Relaxed structures: CdBr2 on HfSSe

In the stack, the two sheets are strained by up to about 3% to share a cell.

The stack (Br32Cd16Hf19S19Se19), relaxed in r2SCAN+rVV10:
105
Lattice="16.0087 0 0 8.0043 13.8639 0 0 0 23.6497" pbc="T T F"
S 13.902 0.243 6.993
S 7.583 0.973 6.993
S 1.265 1.703 6.993
S 10.953 2.43 6.993
S 4.632 3.163 6.994
S 14.325 3.891 6.993
S 8.005 4.621 6.993
S 17.694 5.351 6.994
S 11.375 6.081 6.993
S 5.055 6.81 6.993
S 14.744 7.541 6.993
S 8.429 8.271 6.993
S 18.115 8.998 6.993
S 11.796 9.728 6.994
S 21.485 10.461 6.993
S 15.168 11.189 6.993
S 8.847 11.917 6.993
S 18.537 12.648 6.995
S 12.216 13.377 6.993
Hf 0 -0.001 8.388
Hf 9.69 0.731 8.387
Hf 3.369 1.46 8.387
Hf 13.06 2.188 8.386
Hf 6.741 2.919 8.388
Hf 16.431 3.649 8.387
Hf 10.11 4.378 8.387
Hf 3.792 5.108 8.387
Hf 13.481 5.838 8.386
Hf 7.163 6.566 8.386
Hf 16.851 7.298 8.388
Hf 10.532 8.027 8.387
Hf 20.22 8.756 8.386
Hf 13.903 9.485 8.387
Hf 7.584 10.217 8.387
Hf 17.272 10.945 8.388
Hf 10.953 11.675 8.387
Hf 20.643 12.404 8.387
Hf 14.324 13.134 8.386
Se 11.799 0.485 10.005
Se 5.472 1.216 9.992
Se 15.17 1.949 9.997
Se 8.846 2.675 10.007
Se 2.527 3.406 10.007
Se 12.216 4.13 9.99
Se 5.901 4.865 10.004
Se 15.584 5.598 9.997
Se 9.269 6.325 10.005
Se 18.96 7.05 10.002
Se 12.637 7.782 10.006
Se 6.319 8.515 9.985
Se 16.01 9.244 10.008
Se 9.689 9.974 10.005
Se 19.376 10.7 10.002
Se 13.065 11.429 9.993
Se 22.747 12.162 10.004
Se 16.43 12.896 9.999
Se 10.111 13.618 10.004
Br 2.311 1.328 13.499
Br 6.32 1.325 13.509
Br 10.314 1.326 13.498
Br 14.311 1.321 13.506
Br 4.308 4.791 13.499
Br 8.312 4.79 13.496
Br 12.317 4.798 13.513
Br 16.323 4.786 13.505
Br 6.312 8.254 13.518
Br 10.316 8.255 13.497
Br 14.319 8.256 13.498
Br 18.317 8.263 13.501
Br 8.318 11.722 13.498
Br 12.31 11.726 13.511
Br 16.317 11.717 13.504
Br 20.324 11.727 13.501
Cd 0.311 0.17 15.072
Cd 4.312 0.17 15.073
Cd 8.315 0.171 15.072
Cd 12.317 0.17 15.071
Cd 2.312 3.636 15.071
Cd 6.314 3.637 15.071
Cd 10.315 3.635 15.072
Cd 14.319 3.636 15.073
Cd 4.312 7.101 15.073
Cd 8.316 7.101 15.072
Cd 12.317 7.103 15.071
Cd 16.319 7.103 15.071
Cd 6.314 10.57 15.073
Cd 10.315 10.568 15.071
Cd 14.319 10.567 15.072
Cd 18.32 10.568 15.071
Br 4.312 2.48 16.64
Br 8.314 2.481 16.642
Br 12.316 2.481 16.641
Br 16.318 2.48 16.641
Br 6.313 5.946 16.641
Br 10.314 5.946 16.641
Br 14.318 5.947 16.641
Br 18.319 5.947 16.641
Br 8.314 9.413 16.641
Br 12.316 9.412 16.64
Br 16.318 9.412 16.642
Br 20.32 9.413 16.641
Br 10.314 12.879 16.641
Br 14.317 12.878 16.641
Br 18.319 12.879 16.64
Br 22.322 12.878 16.641
